Relaxed structures: F-43m InAs(110) on F-43m GaSb(110)

1 cell of InAs(110) on 1 of GaSb(110), with [1-10] along [1-10]; the film is strained by +0.4% and +0.4% in the plane and −0.2% along its normal. The learned potential PET-MAD placed the film on the substrate, for up to three pairs of terminations. DFT then relaxed up to 6 Å on each side of the interface, with the rest of the substrate held and the rest of the film rigid, and the same atoms of each slab alone.

The interface (11 As, 11 Ga, 11 In and 11 Sb atoms), relaxed in r2SCAN+rVV10:
44
Lattice="4.3202 0 0 0 6.1097 0 0 0 60.48" pbc="T T F"
Sb 2.155 1.736 7.395
Ga 4.313 0.458 8.175
Ga 2.165 3.026 9.733
Sb 0.003 4.568 9.86
Ga 0.003 0.015 12.003
Sb 2.163 1.552 11.967
Ga 2.16 3.055 14.149
Sb 0 4.582 14.149
Ga 0 0 16.309
Sb 2.16 1.527 16.309
Ga 2.16 3.055 18.469
Sb 0 4.582 18.469
Ga 0 0 20.629
Sb 2.16 1.527 20.629
Ga 2.16 3.055 22.79
Sb 0 4.582 22.79
Sb 2.16 1.52 24.934
Ga 0 6.104 24.959
Ga 2.16 3.053 27.077
Sb 0 4.578 27.128
Sb 2.161 1.526 29.224
Ga 0.001 0.005 29.298
In 2.16 3.279 31.422
As 0 4.803 31.374
In 4.32 0.242 33.521
As 2.16 1.757 33.566
In 2.159 3.298 35.699
As 4.32 4.816 35.675
In 0 0.232 37.833
As 2.159 1.754 37.833
In 2.16 3.286 39.981
As 4.32 4.809 39.981
In 0 0.232 42.13
As 2.159 1.754 42.13
In 2.16 3.286 44.278
As 4.32 4.809 44.278
In 0 0.232 46.427
As 2.159 1.754 46.427
In 2.162 3.306 48.54
As 0.002 4.839 48.596
As 2.162 1.743 50.689
In 0.004 0.223 50.803
In 2.159 3.724 52.378
As 4.319 5.008 53.107

The strained slab of F-43m InAs(110) alone (11 As and 11 In atoms), relaxed in r2SCAN+rVV10:
22
Lattice="4.3202 0 0 0 6.1097 0 0 0 35.84" pbc="T T F"
As 0.005 5.01 6.942
In 2.163 3.725 7.672
In 0.009 0.228 9.245
As 2.169 1.746 9.363
In 2.162 3.313 11.512
As 0.003 4.844 11.454
In 0 0.237 13.624
As 2.159 1.759 13.624
In 2.16 3.291 15.772
As 4.319 4.814 15.772
In 0 0.237 17.921
As 2.159 1.759 17.921
In 2.16 3.291 20.069
As 4.319 4.814 20.069
In 0 0.237 22.218
As 2.159 1.759 22.218
In 2.162 3.311 24.331
As 0.002 4.844 24.387
As 2.162 1.748 26.48
In 0.003 0.228 26.593
In 2.159 3.729 28.169
As 4.319 5.013 28.898
